Relaxed structures: amorphous SiO2/HfO2 with an oxide layer of 75% Lu and 25% Nd

Each slab has the added oxide between SiO2 below and HfO2 above. Learned potentials melted, quenched and relaxed it. DFT then relaxed only its middle, for up to 12 steps.

A slab (Hf24Lu6Nd2O108Si24), relaxed in r2SCAN:
164
Lattice="10.5 0 0 0 10.5 0 0 0 29" pbc="T T F"
O 4.412 6.795 5.166
O 7.144 5.593 5.267
O 6.762 8.245 5.305
O 9.366 8.758 5.314
O 7.743 0.365 5.5
O 1.712 7.989 5.496
O 9.973 4.476 5.748
O 1.966 5.513 5.702
Si 6.051 6.814 5.681
Si 2.872 6.86 5.886
Si 7.913 9.271 5.894
O 7.751 3.126 6.045
Si 8.308 4.665 6.071
Si 0.274 8.526 6.134
O 5.55 1.588 6.175
Si 7.18 1.645 6.375
Si 0.908 4.649 6.607
O 0.64 10.018 6.625
O 3.124 0.401 6.726
O 1.903 3.441 7.13
Si 4.538 0.977 7.293
O 5.881 6.712 7.293
O 10.245 7.582 7.333
O 8.402 5.485 7.468
O 3.268 7.054 7.464
O 7.734 9.245 7.543
Si 1.796 0.036 7.596
O 4.245 4.676 7.668
O 7.498 1.3 7.953
O 0.429 5.288 8.04
Si 3.195 3.532 8.142
Si 4.544 6.226 8.051
Si 9.655 6.299 8.118
O 5.365 10.351 8.144
O 4.045 2.17 8.251
O 1.057 1.199 8.49
Si 6.973 10.341 8.502
O 2.264 9.379 8.641
O 2.75 3.918 9.623
O 4.86 6.494 9.592
O 9.296 6.561 9.604
Si 0.448 1.23 10.012
O 9.373 0.897 10.115
O 7.012 10.408 10.125
Si 2.169 9.298 10.305
O 0.683 2.697 10.646
O 8.956 8.858 10.646
O 1.193 0.021 10.791
Si 8.728 7.281 10.909
O 1.62 7.886 10.933
Si 1.851 3.785 10.951
Si 5.641 6.288 11.023
O 7.172 6.913 11.015
O 3.598 9.689 10.954
Si 8.487 10.35 10.992
Nd 4.975 1.144 11.211
O 5.689 4.664 11.242
O 1.304 5.232 11.376
Si 0.962 6.74 11.948
O 2.877 3.069 12.018
O 9.824 6.87 12.029
O 4.811 7.039 12.133
O 8.333 0.149 12.52
O 6.319 2.455 12.527
Si 6.031 4.06 12.744
Lu 4.151 8.801 12.91
O 5.487 10.398 12.858
O 7.167 4.959 13.363
O 1.495 6.868 13.455
Si 3.227 3.373 13.629
O 4.663 4.072 13.641
Lu 7.16 0.963 14.034
O 2.484 9.83 14.026
O 3.291 1.861 14.26
O 2.135 4.282 14.306
O 0.679 1.343 14.567
O 8.425 2.668 14.649
Si 2.156 0.779 14.731
O 9.578 6.346 14.997
O 4.633 8.187 15.024
Hf 0.892 5.655 15.081
Lu 8.03 4.76 15.205
O 6.293 10.12 15.69
O 8.797 0.174 15.799
Hf 9.777 1.981 15.87
Lu 2.815 8.729 15.9
O 7.058 7.479 16.01
Nd 9.319 8.442 16.018
Si 5.867 8.592 15.991
O 0.141 3.91 16.051
O 6.457 3.851 16.164
O 2.308 0.321 16.315
O 1.599 7.074 16.285
Lu 7.207 0.375 17.646
O 8.319 2.26 17.591
O 5.382 8.58 17.602
O 0.255 1.707 17.825
O 8.085 5.445 17.783
O 8.089 8.818 17.922
O 0.236 8.912 17.908
O 5.691 1.866 18.016
Lu 1.328 3.717 17.966
Hf 6.692 3.704 18.023
O 2.772 8.896 18.02
O 5.562 5.539 18.07
O 0.207 5.649 18.068
Hf 6.935 7.071 18.246
Hf 1.718 0.288 18.388
O 2.745 5.267 18.358
O 2.761 2.154 18.485
Hf 1.599 7.096 18.479
O 8.391 0.286 19.498
Hf 4.422 1.738 19.535
Hf 9.408 2.014 19.457
Hf 9.354 5.385 19.503
Hf 4.29 8.928 19.511
Hf 9.433 8.988 19.516
Hf 4.294 5.571 19.56
O 8.196 3.675 19.7
O 3.127 0.088 19.811
O 8.32 7.147 19.752
O 5.615 0.029 19.93
O 0.31 3.647 19.887
O 5.214 3.676 19.905
O 3.107 7.254 19.867
O 0.387 0.161 19.963
O 0.34 7.287 20.028
O 5.641 7.262 19.951
O 9.677 1.927 21.626
O 4.422 5.428 21.649
O 9.675 5.426 21.626
O 9.675 8.927 21.626
O 4.423 1.929 21.651
O 4.422 8.927 21.65
O 1.705 1.921 21.836
O 6.95 1.93 21.834
O 1.704 5.422 21.833
O 6.949 5.427 21.835
O 1.704 8.923 21.836
O 6.947 8.928 21.837
Hf 0.59 0.172 22.114
Hf 5.834 0.179 22.131
Hf 0.59 3.672 22.111
Hf 5.834 3.678 22.132
Hf 0.589 7.173 22.112
Hf 5.834 7.176 22.132
Hf 3.17 1.921 23.233
Hf 8.427 1.927 23.214
Hf 3.169 5.422 23.231
Hf 8.427 5.426 23.214
Hf 3.17 8.921 23.233
Hf 8.426 8.926 23.214
O 4.465 0.175 23.606
O 7.279 0.18 23.649
O 9.717 0.176 23.582
O 2.022 3.672 23.649
O 4.465 3.675 23.608
O 9.72 3.674 23.582
O 2.022 7.171 23.65
O 4.465 7.173 23.607
O 7.28 7.176 23.648
O 9.719 7.177 23.581
O 2.022 0.171 23.654
O 7.28 3.679 23.65

A slab (Hf24Lu6Nd2O108Si24), relaxed in r2SCAN:
164
Lattice="10.5 0 0 0 10.5 0 0 0 29" pbc="T T F"
O 4.008 6.889 5.162
O 0.987 2.714 5.3
O 1.86 5.415 5.289
O 1.375 8.033 5.346
O 0.278 0.039 5.493
O 5.607 4.732 5.533
O 6.736 7.254 5.547
O 9.162 8.438 5.7
Si 2.464 6.873 5.759
O 5.872 1.86 5.883
Si 0.933 4.253 5.922
Si 5.41 6.345 5.857
O 9.908 4.815 6.028
Si 0.179 8.973 5.999
O 6.916 9.828 6.146
Si 1.073 1.298 6.152
Si 7.649 8.38 6.338
O 2.594 0.757 6.373
Si 6.163 3.413 6.35
O 7.766 3.491 6.369
Si 6.219 0.589 6.881
Si 8.824 4.387 7.168
O 2.664 7.051 7.379
O 1.383 4.031 7.451
O 5.21 6.527 7.455
O 4.829 0.07 7.576
O 0.377 8.959 7.598
O 0.527 1.597 7.682
Si 3.307 0.58 7.828
O 8.032 5.595 7.848
O 5.564 3.476 7.851
O 7.77 8.082 7.948
O 7.292 1.156 7.993
Si 3.836 6.4 8.306
Si 0.557 3.048 8.43
O 9.531 3.603 8.408
O 3.46 4.846 8.429
O 3.392 2.081 8.451
Si 4.21 3.451 8.714
O 2.446 10.055 8.791
Si 7.876 6.804 8.876
Si 0.696 9.801 8.935
O 9.736 0.155 9.182
Si 8.211 0.759 9.404
O 4.113 7.042 9.73
O 6.738 6.186 9.843
O 9.202 7.01 9.781
O 1.022 2.927 9.926
O 7.38 10.085 10.25
O 8.24 2.122 10.319
O 4.779 3.416 10.25
O 0.708 8.917 10.27
Lu 7.343 4.086 10.401
Si 8.929 6.738 11.368
Lu 5.331 6.806 11.396
O 1.968 6.942 11.382
O 8.779 5.146 11.557
Si 0.941 8.152 11.639
Si 7.042 9.318 11.629
O 7.655 7.747 11.725
Lu 0.034 2.701 11.768
Si 4.643 3.861 11.845
O 6.074 4.59 11.999
O 3.66 5.197 11.999
O 5.511 8.899 11.995
O 9.835 0.636 12.172
O 10.123 7.387 12.246
Si 2.135 5.688 12.401
O 1.073 4.494 12.459
O 4.214 2.71 12.806
O 1.332 9.262 12.761
O 7.461 10.086 12.987
Si 0.539 0.136 13.108
O 1.535 1.411 13.081
O 9.603 2.977 13.733
O 2.062 6.36 13.858
O 5.715 6.796 13.913
Lu 8.41 1.238 13.985
Lu 2.999 2.208 14.405
Lu 6.136 9.001 14.364
O 6.801 2.429 14.624
Nd 10.319 4.863 14.596
O 10.218 10.383 14.562
O 8.202 5.798 14.764
O 4.155 8.992 15.029
Si 6.692 6.122 15.068
O 2.213 3.884 15.324
Nd 3.546 6.777 15.394
O 6.962 0.122 15.707
O 4.597 1.266 15.72
Si 6.228 1.591 15.847
O 5.739 5.017 15.847
O 1.997 0.848 15.88
O 6.581 7.475 16.131
Hf 0.394 10.324 16.419
O 1.599 6.088 16.523
Hf 3.521 10.168 16.499
O 1.944 8.782 16.67
O 10.477 3.616 17.137
Hf 1.838 4.16 17.249
O 6.392 2.479 17.255
O 9.775 1.081 17.389
O 3.767 3.317 17.69
Hf 5.607 4.251 17.68
O 4.439 6.168 17.809
O 9.726 6.292 17.831
O 10.193 8.974 17.808
O 4.812 9.134 17.82
Hf 0.958 7.316 17.978
Hf 6.088 7.549 18.091
O 2.895 0.403 18.46
O 6.947 5.608 18.594
Hf 10.173 2.466 18.806
O 1.8 5.475 18.936
O 1.608 2.705 19.058
O 7.583 8.365 19.07
Hf 3.518 2.28 19.448
Hf 8.793 5.938 19.436
O 2.424 7.94 19.355
Hf 9.213 9.395 19.481
Hf 3.497 6.1 19.615
Hf 3.779 9.47 19.559
O 4.58 4.191 19.898
O 9.622 4.181 19.854
O 10.004 0.704 19.996
O 10.07 7.648 20.032
O 4.931 7.674 20.002
O 4.747 0.751 20.081
O 3.548 2.454 21.67
O 8.798 2.458 21.659
O 3.548 5.953 21.671
O 8.802 5.96 21.656
O 3.544 9.461 21.671
O 8.798 9.468 21.656
O 0.83 2.459 21.862
O 6.076 2.456 21.864
O 0.83 5.956 21.858
O 6.076 5.959 21.857
O 0.827 9.46 21.863
O 6.074 9.459 21.858
Hf 10.213 0.71 22.144
Hf 10.215 4.206 22.141
Hf 10.217 7.708 22.14
Hf 4.959 0.707 22.154
Hf 4.962 4.207 22.151
Hf 4.961 7.708 22.151
Hf 7.553 2.456 23.247
Hf 7.552 5.959 23.241
Hf 7.551 9.459 23.243
Hf 2.299 2.455 23.256
Hf 2.299 5.953 23.254
Hf 2.297 9.457 23.257
O 3.595 0.706 23.632
O 8.847 0.71 23.619
O 3.596 4.203 23.627
O 8.846 4.209 23.612
O 3.596 7.706 23.627
O 8.849 7.711 23.609
O 1.152 0.708 23.677
O 6.406 0.705 23.676
O 1.151 4.208 23.678
O 6.407 4.211 23.672
O 1.154 7.705 23.672
O 6.408 7.709 23.671

A slab (Hf24Lu6Nd2O108Si24), relaxed in r2SCAN:
164
Lattice="10.5 0 0 0 10.5 0 0 0 29" pbc="T T F"
O 7.545 0.778 5.137
O 10.329 0.141 5.253
O 1.851 8.677 5.365
O 4.796 1.503 5.481
O 2.276 0.732 5.631
O 6.737 3.185 5.649
O 2.401 5.958 5.583
Si 8.825 0.057 5.866
Si 6.364 1.635 5.894
O 4.416 7.71 5.867
O 8.548 8.969 5.861
Si 2.773 7.508 6.019
Si 1.202 10.078 5.959
O 2.776 3.269 6.141
O 6.147 5.694 6.061
Si 3.366 1.736 6.248
O 0.393 4.509 6.597
Si 2.027 4.667 6.551
Si 6.69 4.343 6.762
O 9.346 6.672 6.802
Si 5.548 6.995 6.823
Si 8.456 7.984 7.127
O 8.212 4.478 7.305
O 6.854 7.806 7.335
O 8.913 0.657 7.398
Si 9.656 5.201 7.413
O 6.475 1.238 7.477
O 0.888 9.844 7.549
O 2.497 7.604 7.618
O 3.584 1.217 7.764
O 5.593 3.934 7.904
O 2.55 5.073 8.039
O 4.798 6.534 8.183
O 9.142 8.653 8.431
Si 7.773 1.135 8.46
Si 3.217 6.475 8.529
Si 0.05 9.358 8.851
O 10.115 5.268 8.96
Si 3.946 0.924 9.255
O 8.161 2.442 9.292
Si 5.439 3.599 9.519
O 7.328 0.03 9.57
O 0.952 8.4 9.748
O 4.716 10.059 9.673
O 10.187 0.126 9.788
O 5.255 1.888 9.772
O 2.629 1.17 10.106
O 2.83 6.705 10.086
O 4.037 4.048 10.199
O 6.692 4.098 10.363
Si 6.012 0.197 10.46
Si 0.032 4.994 10.488
O 1.442 4.203 10.588
Si 8.143 3.11 10.826
Si 1.571 7.439 10.878
O 9.204 4.336 11.093
O 0.37 6.368 11.287
Si 9.985 0.404 11.379
Si 2.864 4.106 11.378
O 9.394 1.911 11.464
Si 2.434 1.171 11.713
O 6.121 0.233 11.986
O 1.002 0.516 12.057
O 2.63 2.688 12.199
O 1.968 8.083 12.25
O 9.271 9.725 12.186
O 7.423 2.856 12.268
O 3.423 0.265 12.549
O 3.383 4.971 12.625
Nd 5.97 4.429 13.186
Hf 9.128 2.761 13.583
O 0.149 3.967 13.681
Lu 2.034 9.544 13.722
O 7.458 5.946 13.793
Lu 5.1 0.37 13.93
O 4.768 2.488 14.143
O 9.72 1.024 14.158
Hf 8.757 9.763 14.192
Nd 0.31 6.16 14.284
O 6.844 9.654 14.36
Lu 3.001 3.736 14.583
O 9.041 7.799 14.602
O 7.601 3.226 14.764
O 3.848 9.193 14.815
Si 7.886 6.723 15.12
O 1.387 8.072 15.072
O 4.991 4.733 15.35
O 1.808 5.189 15.629
O 2.057 0.148 15.928
O 6.64 7.422 15.922
O 5.762 0.789 16.09
Lu 6.057 2.87 16.057
O 8.794 5.781 16.133
O 8.651 10.177 16.206
Hf 2.695 8.62 16.443
Hf 6.504 9.501 16.44
O 2.405 2.747 16.475
Si 2.09 1.274 17.069
Lu 5.166 6.045 17.066
O 3.228 6.807 17.06
O 4.655 9.08 17.495
Hf 2.132 4.904 17.605
O 7.376 3.393 17.749
O 0.676 8.884 17.734
O 0.085 4.108 17.833
O 0.638 1.238 17.87
O 4.086 4.358 17.901
Hf 9.56 10.157 18.013
Hf 8.698 5.033 18.056
O 7.619 9.204 18.101
O 3.192 0.958 18.263
O 6.917 6.199 18.446
O 1.599 6.173 18.998
O 9.018 1.265 19.145
O 9.371 6.643 19.091
O 5.621 1.092 19.296
Hf 0.182 2.708 19.286
Lu 4.074 2.774 19.335
Hf 4.273 9.905 19.266
Hf 0.7 7.782 19.444
Hf 7.246 2.315 19.493
Hf 7.609 7.776 19.472
O 2.045 3.45 19.647
O 9.036 3.786 19.872
O 9.406 9.047 19.86
O 2.429 9.079 19.862
O 5.875 3.696 20.003
O 5.822 8.851 19.974
O 0.526 2.494 21.565
O 4.027 2.494 21.563
O 7.529 2.496 21.561
O 0.519 7.745 21.558
O 4.028 7.744 21.558
O 7.538 7.746 21.558
O 7.526 5.022 21.75
O 7.529 10.272 21.749
O 0.524 5.02 21.754
O 4.026 5.019 21.755
O 0.526 10.273 21.752
O 4.027 10.269 21.754
Hf 2.273 3.905 22.048
Hf 5.777 3.905 22.045
Hf 9.274 3.903 22.046
Hf 2.274 9.158 22.041
Hf 5.78 9.157 22.04
Hf 9.277 9.153 22.043
Hf 0.526 1.238 23.147
Hf 4.027 1.241 23.145
Hf 7.529 1.239 23.143
Hf 0.523 6.492 23.142
Hf 4.026 6.491 23.141
Hf 7.528 6.491 23.141
O 2.277 2.534 23.52
O 5.778 2.533 23.516
O 9.273 2.531 23.519
O 2.273 7.784 23.509
O 5.779 7.784 23.509
O 9.277 7.783 23.521
O 2.276 0.092 23.569
O 5.778 0.092 23.568
O 9.277 0.088 23.57
O 2.275 5.345 23.57
O 5.777 5.344 23.568
O 9.274 5.34 23.57

A slab (Hf24Lu6Nd2O108Si24), relaxed in r2SCAN:
164
Lattice="10.5 0 0 0 10.5 0 0 0 29" pbc="T T F"
O 3.939 5.173 5.28
O 6.318 6.711 5.257
O 8.316 8.392 5.436
O 1.421 1.264 5.511
O 9.181 1.003 5.577
O 1.202 4.577 5.575
O 3.978 0.631 5.712
O 5.67 9.144 5.744
O 0.269 9.429 5.712
O 8.992 4.563 5.774
O 10.44 6.802 5.783
O 6.534 1.057 5.936
Si 5.37 5.598 5.949
Si 6.825 8.054 6.018
Si 0.126 0.5 6.095
O 6.305 4.277 6.105
Si 9.786 8.22 6.142
Si 2.709 4.539 6.168
Si 10.389 5.257 6.256
Si 5.329 0.082 6.386
Si 2.78 1.459 6.38
O 3.137 3.019 6.465
Si 7.97 1.132 6.659
Si 7.769 4.099 6.763
O 8.038 2.604 7.294
O 4.993 6.322 7.349
O 2.613 5.385 7.552
O 7.034 8.044 7.647
O 0.086 0.824 7.707
O 9.595 8.329 7.757
O 8.042 10.459 7.77
O 2.591 0.856 7.881
O 10.423 5.112 7.891
O 5.168 0.045 8.009
O 7.86 4.992 8.113
Si 8.206 8.943 8.336
Si 3.793 6.082 8.393
Si 1.27 0.757 8.808
Si 9.235 4.966 8.983
O 3.299 7.541 9.022
O 4.322 4.936 9.412
Si 4.891 0.654 9.493
O 1.494 9.767 9.47
O 4.24 2.158 9.584
O 0.893 1.9 9.81
O 9.373 3.587 9.88
O 8.065 9.152 9.946
Si 2.815 8.838 9.959
O 9.322 6.18 10.063
O 3.991 9.972 10.162
O 6.335 0.701 10.268
Si 3.968 3.63 10.337
Si 10.028 2.288 10.579
O 8.958 1.048 10.71
Si 7.681 -0.001 10.829
O 2.54 3.897 11.006
O 2.367 8.296 11.384
O 5.06 3.591 11.531
Si 9.056 6.267 11.673
O 0.261 2.493 12.023
O 7.48 6.028 12.026
O 9.3 7.753 12.354
O 7.402 10.057 12.392
O 9.871 5.152 12.527
Nd 0.765 8.843 12.764
Nd 1.783 4.603 12.962
Si 4.868 3.666 13.132
Lu 7.115 7.708 13.306
Si 10.334 2.057 13.528
O 8.745 2.225 13.473
O 6.315 3.058 13.589
O 4.376 5.157 13.6
Lu 8.022 4.402 13.691
O 1.68 6.914 13.674
O 3.675 2.75 13.805
O 0.304 0.55 13.98
Lu 7.125 1.023 14.015
O 0.549 3.179 14.431
O 7.076 6.105 14.64
O 5.473 8.259 14.724
O 5.324 0.751 15.222
O 0.696 8.661 15.247
Si 1.484 7.184 15.263
O 8.437 0.141 15.523
Lu 5.095 6.081 15.452
O 8.517 3.816 15.659
Hf 4.15 2.368 15.799
O 0.772 5.913 15.922
O 5.431 3.859 15.97
O 2.926 7.429 16.044
Hf 10.29 10.416 15.985
Hf 4.88 9.513 16.144
O 2.442 3.271 16.418
Lu 0.061 3.989 16.389
O 3.205 0.334 16.88
Hf 7.232 4.239 17.164
O 10.159 1.579 17.316
O 6.096 5.929 17.391
O 6.4 9.59 17.369
O 9.653 9.331 17.568
O 9.011 5.152 17.742
O 7.177 2.286 17.811
Lu 7.981 0.365 17.897
O 4.448 2.324 17.913
O 4.249 8.652 17.871
O 3.55 5.513 18.027
Hf 2.762 7.351 18.184
Hf 2.865 3.62 18.342
Si 2.799 0.277 18.489
O 0.89 4.032 18.611
O 1.802 9.464 18.671
O 1.946 1.633 18.941
O 0.916 7.026 18.851
Hf 10.479 2.116 19.328
O 6.574 4.165 19.284
Hf 10.013 5.541 19.334
Hf 5.384 5.809 19.312
Hf 10.414 8.851 19.33
Hf 5.76 2.296 19.41
Hf 5.562 9.13 19.38
O 6.622 0.391 19.618
O 6.457 7.43 19.618
O 3.946 0.181 19.673
O 9.527 0.324 19.751
O 9.309 3.652 19.933
O 3.846 7.294 19.902
O 9.196 7.346 19.895
O 4.094 3.769 19.951
O 5.218 2.049 21.516
O 10.467 2.048 21.514
O 5.218 5.554 21.516
O 10.468 5.558 21.512
O 5.218 9.055 21.515
O 10.469 9.056 21.513
O 2.69 2.058 21.709
O 7.94 2.059 21.709
O 2.691 5.558 21.71
O 7.939 5.558 21.708
O 2.69 9.057 21.709
O 7.942 9.056 21.709
Hf 3.806 0.308 21.999
Hf 9.056 0.308 21.997
Hf 3.805 3.808 22.002
Hf 9.053 3.809 21.998
Hf 3.805 7.309 21.999
Hf 9.056 7.308 21.997
Hf 1.22 2.055 23.098
Hf 6.47 2.055 23.1
Hf 1.219 5.557 23.098
Hf 6.471 5.557 23.1
Hf 1.22 9.056 23.098
Hf 6.472 9.056 23.099
O 2.367 0.307 23.522
O 5.178 0.308 23.471
O 7.618 0.307 23.522
O 10.427 0.307 23.47
O 2.368 3.807 23.526
O 5.177 3.807 23.473
O 7.618 3.809 23.526
O 10.427 3.809 23.468
O 2.368 7.307 23.523
O 5.177 7.311 23.472
O 7.619 7.306 23.524
O 10.426 7.309 23.47

A slab (Hf24Lu6Nd2O108Si24), relaxed in r2SCAN:
164
Lattice="10.5 0 0 0 10.5 0 0 0 29" pbc="T T F"
O 1.486 5.811 5.153
O 1.448 0.438 5.446
O 2.027 2.975 5.408
O 0.643 8.482 5.509
O 9.312 0.175 5.827
O 3.98 1.221 5.824
O 10.128 4.132 5.905
Si 1.259 4.335 5.866
O 6.756 0.891 5.989
Si 2.407 1.551 6.142
Si 1.515 7.2 6.062
O 5.111 9.277 6.07
Si 0.287 9.986 6.068
O 3.102 7.544 6.275
Si 5.26 0.381 6.395
Si 8.188 0.898 6.801
Si 4.492 8.036 6.953
O 8.543 2.497 7.128
O 7.865 5.227 7.082
O 5.612 6.841 7.149
Si 9.067 4.085 7.161
O 1.867 4.511 7.369
O 0.76 6.857 7.468
O 0.387 9.993 7.692
O 2.063 1.444 7.772
Si 6.961 6.324 7.948
O 5.217 0.581 7.995
O 8.077 10.421 8.147
Si 0.943 5.465 8.289
O 10.018 4.666 8.412
O 7.754 7.709 8.38
O 4.125 8.691 8.41
Si 0.948 0.635 8.693
Si 7.774 9.165 9.088
Si 4.861 9.972 9.103
O 6.386 5.572 9.272
O 10.159 1.276 9.409
O 1.579 5.794 9.681
O 6.285 9.402 9.725
O 1.87 0.034 9.896
O 8.805 9.453 10.309
O 4.323 0.153 10.469
Si 9.442 0.478 10.672
Si 6.112 4.848 10.71
O 4.735 3.965 10.824
O 7.365 3.863 10.917
O 3.789 6.747 10.903
O 8.069 1.336 10.967
Si 2.834 0.551 11.099
Si 2.224 6.228 11.105
O 2.854 2.156 11.244
O 10.455 0.225 11.833
Si 3.515 3.537 11.838
Si 7.885 2.706 11.925
O 2.37 4.753 11.861
O 6.1 5.947 11.921
O 1.375 7.345 11.85
Si 4.761 6.899 12.246
Nd 6.41 10.43 12.182
O 9.429 3.026 12.326
O 5.187 8.446 12.436
O 2.72 10.195 12.472
Lu 0.774 9.085 12.83
O 6.796 2.288 13.024
O 3.792 3.416 13.392
O 0.164 5.278 13.441
O 8.154 0.206 13.626
Si 9.798 3.919 13.627
O 3.987 6.537 13.632
O 9.348 8.454 13.788
O 8.338 4.545 14.047
Lu 3.867 9.16 14.108
O 5.448 10.482 14.201
Nd 2.302 4.812 14.417
Lu 9.177 6.508 14.544
O 1.856 8.466 14.644
Si 9.087 9.845 14.592
O 0.249 3.123 14.67
O 0.057 10.473 14.8
Lu 6.931 1.123 15.218
Lu 6.701 4.351 15.456
O 5.238 2.432 15.626
O 3.274 0.149 15.844
O 0.209 6.712 15.878
Lu 0.602 1.573 15.993
O 8.001 2.829 16.016
O 7.645 6.268 15.976
Si 1.508 7.616 15.962
O 8.238 9.894 15.983
Si 3.932 1.644 16.1
O 2.681 2.724 16.105
O 2.753 6.541 16.126
O 1.505 8.489 17.367
O 6.931 1.06 17.743
O 9.627 1.337 17.685
O 6.763 4.529 17.676
O 4.203 1.35 17.771
O 6.8 8.227 17.812
O 1.687 1.215 17.912
O 1.607 4.657 17.886
O 4.122 4.659 17.918
O 9.294 4.68 17.918
O 9.312 8.124 17.904
Hf 8.119 2.905 18.049
Hf 8.027 6.427 17.959
O 4.003 8.193 17.985
Hf 8.042 9.803 18.086
Hf 2.872 9.955 18.112
Hf 2.945 6.315 18.164
Hf 2.764 3.046 18.314
Hf 0.24 1.195 19.409
Hf 5.589 1.161 19.383
Hf 5.546 4.628 19.375
Hf 0.167 4.737 19.367
O 1.391 6.581 19.43
Hf 0.171 8.193 19.359
Hf 5.5 8.159 19.372
O 6.638 6.374 19.48
O 1.407 9.851 19.527
O 6.671 2.881 19.581
O 1.347 2.954 19.722
O 6.635 9.914 19.656
O 4.129 2.912 19.849
O 9.355 2.882 19.805
O 4.156 6.398 19.85
O 9.376 6.44 19.835
O 9.35 10.002 19.753
O 4.102 10.06 19.757
O 0.009 1.196 21.488
O 5.263 1.186 21.5
O 0.011 4.693 21.492
O 5.267 4.689 21.498
O 0.014 8.19 21.493
O 5.267 8.181 21.503
O 2.736 1.181 21.684
O 7.982 1.196 21.692
O 2.736 4.681 21.686
O 7.984 4.698 21.697
O 2.74 8.18 21.691
O 7.985 8.193 21.695
Hf 3.852 2.933 21.977
Hf 9.098 2.946 21.977
Hf 3.854 6.429 21.981
Hf 9.1 6.445 21.981
Hf 3.853 9.932 21.983
Hf 9.097 9.945 21.975
Hf 1.262 1.184 23.072
Hf 6.514 1.191 23.086
Hf 1.264 4.681 23.076
Hf 6.513 4.691 23.088
Hf 1.265 8.182 23.077
Hf 6.515 8.189 23.09
O 10.47 2.941 23.448
O 10.467 9.945 23.446
O 2.412 2.93 23.499
O 5.22 2.941 23.455
O 7.662 2.942 23.508
O 2.409 6.429 23.5
O 5.217 6.433 23.463
O 7.662 6.445 23.514
O 10.468 6.439 23.454
O 2.408 9.931 23.5
O 5.216 9.938 23.461
O 7.659 9.943 23.505

A slab (Hf24Lu6Nd2O108Si24), relaxed in r2SCAN:
164
Lattice="10.5 0 0 0 10.5 0 0 0 29" pbc="T T F"
O 3.78 10.468 5.044
O 1.109 0.936 5.123
O 9.047 0.356 5.334
O 6.567 9.819 5.303
O 8.426 7.992 5.462
Si 2.573 0.771 5.804
Si 8.095 9.594 5.835
Si 10.237 1.318 5.958
O 10.096 2.97 5.968
O 6.473 6.124 5.96
Si 5.128 10.182 5.969
O 3.135 2.263 6.143
O 8.878 5.301 6.207
Si 7.968 6.648 6.317
O 5.051 3.951 6.488
O 5.435 1.147 6.651
Si 4.541 2.48 6.939
Si 9.962 4.317 6.931
O 4.681 8.892 6.854
Si 5.628 5.337 7.111
O 0.673 5.413 7.21
O 2.347 10.496 7.24
O 8.275 9.634 7.448
O 10.433 0.871 7.513
O 2.32 7.533 7.629
O 4.578 6.407 7.719
O 7.896 7.128 7.886
Si 3.906 7.888 7.867
Si 0.96 6.769 8.104
O 10.276 7.886 8.092
Si 1.273 0.52 8.344
O 6.603 4.826 8.309
O 9.624 3.639 8.377
Si 8.754 8.41 8.4
O 4.354 2.448 8.545
O 1.876 1.819 9.091
O 4.184 8.323 9.424
O 0.613 5.846 9.499
O 1.019 9.939 9.504
Si 3.335 2.154 9.736
Si 9.956 4.675 9.659
Si 6.958 5.314 9.84
O 8.479 8.809 9.906
O 8.562 5.452 9.985
O 6.194 6.72 10.236
O 3.119 3.52 10.548
O 4.012 1.018 10.601
Si 4.694 7.27 10.573
O 3.61 6.081 10.653
O 10.338 3.747 10.911
Si 0.968 9.418 11.03
O 6.482 4.336 11.054
O 1.15 7.856 11.12
Si 3.26 4.762 11.519
Si 8.522 9.037 11.508
O 9.973 9.855 11.705
O 4.804 8.06 11.991
Lu 4.147 10.168 12.043
O 7.144 9.568 12.126
O 2.007 10.096 12.092
O 1.797 4.871 12.242
Si 0.635 3.64 12.311
O 8.66 7.577 12.281
Si 6.022 4.324 12.627
O 4.397 4.601 12.647
O 1.036 2.193 12.736
Nd 0.264 6.866 12.895
Lu 6.661 7.698 13.227
O 6.303 2.913 13.289
O 10.179 4.376 13.445
O 6.619 5.519 13.605
Lu 0.513 0.331 13.653
O 4.393 0.47 13.972
O 8.951 0.734 14.116
O 0.283 8.672 14.325
O 7.827 8.729 14.934
Si 0.179 4.517 15.025
Lu 5.994 2.136 15.117
O 1.754 4.296 15.171
O 10.288 6.064 15.25
Si 8.275 10.314 15.178
Si 3.478 0.674 15.286
O 1.887 0.776 15.296
O 5.588 7.456 15.273
O 6.79 0.286 15.72
O 3.989 2.114 15.915
O 10.025 3.379 16.001
Lu 6.384 5.515 15.968
Lu 9.689 7.936 15.959
O 7.174 3.483 16.287
O 3.987 9.917 16.276
Hf 5.932 8.989 16.392
O 9.22 10.147 16.514
O 8.02 6.493 16.758
Nd 1.994 2.937 16.879
Hf 8.756 3.189 17.59
O 5.117 5.466 17.875
O 7.285 8.952 17.934
O 2.269 5.168 18
O 5.121 0.888 18.102
O 10.114 1.621 18.124
O 4.879 8.282 18.101
O 10.068 4.796 18.213
O 9.926 8.067 18.197
Hf 3.633 10.083 18.346
O 7.693 1.612 18.516
O 2.311 8.427 18.473
Hf 8.792 10.36 18.501
O 2.119 0.709 18.586
Hf 8.737 6.285 18.604
Hf 3.42 6.64 18.582
O 7.656 4.455 18.821
O 2.009 3.112 19.483
Hf 6.091 1.297 19.707
Hf 0.978 4.796 19.698
Hf 5.948 4.974 19.668
Hf 0.753 8.163 19.736
Hf 6.207 8.485 19.732
Hf 0.756 1.6 19.78
O 7.221 6.758 19.831
O 5.236 3.127 20.142
O 2.033 6.558 20.104
O 7.385 10.124 20.09
O 10.253 10.089 20.053
O 4.701 6.619 20.219
O 10.022 6.564 20.246
O 4.695 10.032 20.209
O 10.065 3.185 20.31
O 0.733 1.366 21.877
O 5.987 1.366 21.883
O 0.737 4.862 21.875
O 5.986 4.867 21.883
O 0.736 8.363 21.877
O 5.989 8.363 21.881
O 3.461 1.369 22.079
O 8.707 1.367 22.07
O 3.459 4.87 22.077
O 8.709 4.87 22.07
O 3.458 8.37 22.079
O 8.711 8.367 22.071
Hf 4.575 3.12 22.368
Hf 9.823 3.118 22.357
Hf 4.573 6.621 22.369
Hf 9.825 6.618 22.358
Hf 4.575 10.119 22.37
Hf 9.824 10.119 22.359
Hf 1.988 1.367 23.463
Hf 7.241 1.365 23.465
Hf 1.987 4.866 23.463
Hf 7.242 4.868 23.464
Hf 1.986 8.367 23.465
Hf 7.243 8.364 23.465
O 0.694 3.118 23.831
O 5.947 3.12 23.84
O 0.693 6.618 23.832
O 5.947 6.622 23.839
O 0.695 10.117 23.832
O 5.949 10.117 23.84
O 3.135 3.118 23.891
O 8.388 3.118 23.883
O 3.133 6.618 23.892
O 8.39 6.616 23.888
O 3.134 10.119 23.894
O 8.39 10.117 23.886
